Relaxed structures from a DFT study of the aqueous oxidation of the Si-Si bond of Si(SiH3)F2-SiH3 (a cluster model of silicon) by H2O2 with F⁻; 3 further explicit waters, its parts already together, multistep oxidation

They can include metastable forms and fragments. Learned potentials proposed many of the starting structures.

The reactants' complex (3 F, 14 H, 5 O and 3 Si atoms, charge -1, singlet), relaxed in B3LYP-D4 in a continuum of water:
25
pbc="F F F"
F -1.104 -0.457 -2.335
Si 0.501 -0.142 -2.258
F 1.008 -0.898 -3.627
Si 1.469 -1.312 -0.466
Si 0.89 2.151 -2.615
O -0.473 0.996 -0.029
O 0.032 2.041 0.821
F -2.33 -0.051 1.289
O -0.882 -1.074 3.164
O -2.85 -1.951 -0.451
O 1.147 0.706 2.871
H 2.33 -2.407 -0.991
H 2.321 -0.385 0.318
H 0.422 -1.903 0.4
H 1.476 2.35 -3.967
H 1.853 2.651 -1.603
H -0.38 2.91 -2.522
H -2.68 -1.246 0.227
H 0.508 1.542 1.545
H -0.633 -1.964 2.875
H -1.475 -0.72 2.439
H -2.327 -1.662 -1.214
H -1.248 0.595 0.499
H 1.957 0.239 2.617
H 0.468 -0.006 3.013

The products' complex (3 F, 14 H, 5 O and 3 Si atoms, charge -1, singlet), relaxed in B3LYP-D4 in a continuum of water:
25
pbc="F F F"
F 0.737 -0.055 -1.91
Si -0.812 -0.254 -1.352
F -1.245 1.224 -2.135
Si -2.444 -1.468 -2.522
Si -1.672 1.886 0.623
O 1.881 1.673 2.007
O -1.065 0.412 0.163
F -0.306 -1.759 -0.637
O 2.098 -2.106 0.701
O 0.384 -0.607 2.379
O 2.999 0.407 -0.199
H -3.372 -0.63 -3.33
H -3.271 -2.266 -1.574
H -1.796 -2.436 -3.451
H -1.729 1.86 2.103
H -0.794 2.999 0.192
H -3.039 2.088 0.087
H 2.501 1.825 2.736
H -0.21 -0.381 1.632
H 2.548 -1.282 0.403
H 1.294 -2.132 0.146
H 1.351 0.88 2.274
H 1.03 -1.224 1.967
H 2.287 0.416 -0.862
H 2.643 0.929 0.559

An intermediate (3 F, 14 H, 5 O and 3 Si atoms, charge -1, singlet), relaxed in B3LYP-D4 in a continuum of water:
25
pbc="F F F"
F 1.899 -2.707 -0.722
Si 0.746 -1.639 0.001
F 0.777 -0.673 -1.36
Si 2.297 -1.09 1.685
Si -0.961 -3.254 0.102
O -1.675 3.105 -0.727
O -0.896 3.209 -1.937
F -0.474 -0.469 0.694
O -2.539 0.575 -0.755
O 1.44 2.087 -1.108
O 0.085 2.185 1.345
H 2.716 -2.324 2.407
H 3.526 -0.509 1.072
H 1.8 -0.124 2.701
H -1.37 -3.472 1.519
H -2.171 -2.783 -0.631
H -0.58 -4.579 -0.46
H -2.062 2.184 -0.79
H 1.186 2.14 -0.158
H -2.529 0.171 -1.636
H -1.81 0.135 -0.265
H 1.32 1.144 -1.322
H -0.016 2.817 -1.673
H -0.141 1.238 1.248
H -0.568 2.636 0.77

An intermediate (3 F, 14 H, 5 O and 3 Si atoms, charge -1, singlet), relaxed in B3LYP-D4 in a continuum of water:
25
pbc="F F F"
F 0.742 -0.191 3.057
Si -0.097 -0.436 1.545
F 1.369 -0.221 0.745
Si -0.581 -2.68 2.079
Si -1.395 1.477 2.051
O -0.975 -0.506 -0.04
O -0.654 -1.708 -0.804
F -0.128 0.679 -3.869
O -0.672 1.56 -1.732
O 1.408 -1.124 -2.484
O 1.707 2.206 -0.598
H 0.506 -3.605 1.646
H -1.851 -3.174 1.48
H -0.709 -2.86 3.555
H -2.396 1.894 1.033
H -0.5 2.644 2.298
H -2.139 1.235 3.321
H -0.867 0.786 -1.131
H 0.135 -1.44 -1.348
H 0.187 1.911 -1.376
H -0.396 1.087 -2.924
H 2.117 -0.607 -2.071
H 0.961 -0.495 -3.091
H 1.777 1.356 -0.123
H 2.452 2.211 -1.218
